Relaxed crystal structures

Ba4ZnTiTa2O12 (P4/mmm), relaxed in r2SCAN:
{"group": "P4/mmm", "cell": {"a": 5.744, "c": 8.149}, "sites": [["Ba", "4i", 0, 0.5, 0.2412], ["Zn", "1a", 0, 0, 0], ["Ti", "1d", 0.5, 0.5, 0.5], ["Ta", "1b", 0, 0, 0.5], ["Ta", "1c", 0.5, 0.5, 0], ["O", "2g", 0, 0, 0.2626], ["O", "2h", 0.5, 0.5, 0.2555], ["O", "4j", 0.2591, 0.2591, 0], ["O", "4k", 0.2522, 0.2522, 0.5]]}

Ba4HfSn3O12 (Im-3m), relaxed in r2SCAN:
{"group": "Im-3m", "cell": {"a": 8.283}, "sites": [["Ba", "8c", 0.25, 0.25, 0.25], ["Hf", "2a", 0, 0, 0], ["Sn", "6b", 0, 0.5, 0.5], ["O", "12e", 0.2509, 0, 0], ["O", "12d", 0.25, 0, 0.5]]}

Ba4Sn3SiO12 (Im-3m), relaxed in r2SCAN:
{"group": "Im-3m", "cell": {"a": 8.088}, "sites": [["Ba", "8c", 0.25, 0.25, 0.25], ["Si", "2a", 0, 0, 0], ["Sn", "6b", 0, 0.5, 0.5], ["O", "12e", 0.2326, 0, 0], ["O", "12d", 0.25, 0, 0.5]]}

Ba9HfSn8O27 (R-3), relaxed in r2SCAN:
{"group": "R-3", "cell": {"a": 10.132, "c": 21.493}, "sites": [["Hf", "3a", 0, 0, 0], ["Sn", "6c", 0, 0, 0.3335], ["Sn", "18f", 0.0001, 0.667, 0.1111], ["Ba", "6c", 0, 0, 0.1675], ["Ba", "3b", 0, 0, 0.5], ["Ba", "18f", 0.335, 0.0001, 0.0558], ["O", "18f", 0.0002, 0.8326, 0.0558], ["O", "18f", -0.0001, 0.5005, 0.1665], ["O", "18f", 0, 0.1666, 0.2779], ["O", "18f", -0.0001, 0.8333, 0.3889], ["O", "9d", 0, 0.5, 0.5]]}

Ba8HfSn7O24 (Pm-3m), relaxed in r2SCAN:
{"group": "Pm-3m", "cell": {"a": 8.274}, "sites": [["Hf", "1a", 0, 0, 0], ["Sn", "3d", 0.5, 0, 0], ["Sn", "3c", 0, 0.5, 0.5], ["Sn", "1b", 0.5, 0.5, 0.5], ["Ba", "8g", 0.2511, 0.2511, 0.2511], ["O", "6e", 0.2513, 0, 0], ["O", "12h", 0.2505, 0.5, 0], ["O", "6f", 0.2504, 0.5, 0.5]]}

Ba8HfSn7O24 (I4/mmm), relaxed in r2SCAN:
{"group": "I4/mmm", "cell": {"a": 11.701, "c": 8.273}, "sites": [["Hf", "2a", 0, 0, 0], ["Sn", "2b", 0, 0, 0.5], ["Sn", "8h", 0.2499, 0.2499, 0], ["Sn", "4c", 0, 0.5, 0], ["Ba", "16n", 0, 0.2511, 0.2512], ["O", "4e", 0, 0, 0.2515], ["O", "8f", 0.25, 0.25, 0.25], ["O", "4d", 0, 0.5, 0.25], ["O", "8h", 0.1256, 0.1256, 0], ["O", "8h", 0.3747, 0.3747, 0], ["O", "16l", 0.3752, 0.1247, 0]]}

Ba8HfSn7O24 (P4/mmm), relaxed in r2SCAN:
{"group": "P4/mmm", "cell": {"a": 11.694, "c": 4.142}, "sites": [["Hf", "1a", 0, 0, 0], ["Sn", "1c", 0.5, 0.5, 0], ["Sn", "2f", 0, 0.5, 0], ["Sn", "4j", 0.2502, 0.2502, 0], ["Ba", "4m", 0.2519, 0, 0.5], ["Ba", "4o", 0.2501, 0.5, 0.5], ["O", "1b", 0, 0, 0.5], ["O", "1d", 0.5, 0.5, 0.5], ["O", "2e", 0, 0.5, 0.5], ["O", "4k", 0.2502, 0.2502, 0.5], ["O", "4j", 0.1259, 0.1259, 0], ["O", "4j", 0.3751, 0.3751, 0], ["O", "8p", 0.3751, 0.1247, 0]]}

Ba8HfSn7O24 (R-3m), relaxed in r2SCAN:
{"group": "R-3m", "cell": {"a": 5.85, "c": 57.321}, "sites": [["Hf", "3a", 0, 0, 0], ["Sn", "6c", 0, 0, 0.1251], ["Sn", "6c", 0, 0, 0.2498], ["Sn", "6c", 0, 0, 0.3751], ["Sn", "3b", 0, 0, 0.5], ["Ba", "6c", 0, 0, 0.0629], ["Ba", "6c", 0, 0, 0.1875], ["Ba", "6c", 0, 0, 0.3121], ["Ba", "6c", 0, 0, 0.4376], ["O", "18h", 0.5004, 0.4996, 0.0626], ["O", "18h", 0.5, 0.5, 0.1875], ["O", "18h", 0.4995, 0.5005, 0.3123], ["O", "18h", 0.5001, 0.4999, 0.4376]]}
